Relaxed point defects in Mg3As12Ga10 (P3m1)

Each is one defect in a periodic cell, named by the atoms that it adds and removes. Nearby atoms may have rearranged, and its site needn't be the most stable one. Unless it was free, the lattice is the bulk crystal's, which may come from another functional.

One interstitial H atom (As36Ga30HMg9, net moment 0.2 μB), relaxed in r2SCAN with the lattice free:
76
Lattice="-6.07 -3.4968 0.0081 6.0702 -3.4973 0.0081 -0.0002 -0.092 40.3931" pbc="T T T"
As 0.002 -4.545 0.713
As -3.998 -4.607 1.486
As 4.002 -4.607 1.485
Mg 0.002 -2.541 2.281
Mg -1.651 -5.651 2.435
Mg 1.655 -5.651 2.436
H 0.002 -6.2 3.281
Mg -1.871 -1.151 4.247
Mg 1.875 -1.152 4.248
Mg 0.002 -5.174 4.956
As 0.002 -2.64 4.961
As -3.743 -2.417 5.232
As 3.748 -2.418 5.231
Ga 0.001 -2.422 7.468
Ga -3.991 -2.415 7.626
Ga 3.993 -2.415 7.624
As 0.001 -0.091 8.332
As -1.984 -3.581 8.431
As 1.987 -3.581 8.431
Ga 0.001 -0.107 10.809
Ga -2 -3.585 10.875
Ga 2.003 -3.585 10.877
As 0.001 -4.773 11.677
As -2.024 -1.246 11.652
As 2.027 -1.246 11.652
Ga 0.002 -4.757 14.13
Ga -2.02 -1.245 14.11
Ga 2.023 -1.245 14.11
As -4.04 -2.411 14.923
As 0.001 -2.415 14.914
As 4.043 -2.412 14.923
Ga -4.043 -2.407 17.378
Ga 0.002 -2.407 17.372
Ga 4.046 -2.407 17.378
As -2.02 -3.569 18.183
As 2.024 -3.57 18.183
As 0.001 -0.073 18.172
Ga -2.021 -3.564 20.639
Ga 2.024 -3.564 20.639
Ga 0.001 -0.067 20.629
As 0.002 -4.727 21.444
As -2.022 -1.229 21.436
As 2.025 -1.229 21.436
Ga 0.002 -4.721 23.9
Ga -2.022 -1.223 23.892
Ga 2.025 -1.223 23.892
As -2.022 -5.883 24.707
As 2.025 -5.883 24.707
As 0.001 -2.386 24.699
Ga -2.021 -5.877 27.163
Ga 2.024 -5.877 27.163
Ga 0.002 -2.38 27.155
As 0.002 -7.04 27.972
As -2.023 -3.542 27.964
As 2.026 -3.542 27.964
Ga 0.002 -7.036 30.43
Ga -2.025 -3.536 30.42
Ga 2.027 -3.536 30.42
As -4.045 -4.699 31.238
As 0.002 -4.698 31.22
As 4.048 -4.699 31.237
Ga -4.045 -4.695 33.7
Ga 0.001 -4.692 33.674
Ga 4.048 -4.695 33.7
As -2.011 -5.85 34.502
As 2.014 -5.851 34.502
As 0.002 -2.367 34.501
Ga -2.012 -5.847 36.964
Ga 2.016 -5.847 36.964
Ga 0.001 -2.365 36.968
As 0.002 -7.037 37.812
As -2.05 -3.503 37.786
As 2.053 -3.503 37.786
Mg -2.167 -3.439 40.368
Mg 2.17 -3.439 40.369
Mg 0.002 -0.167 40.386
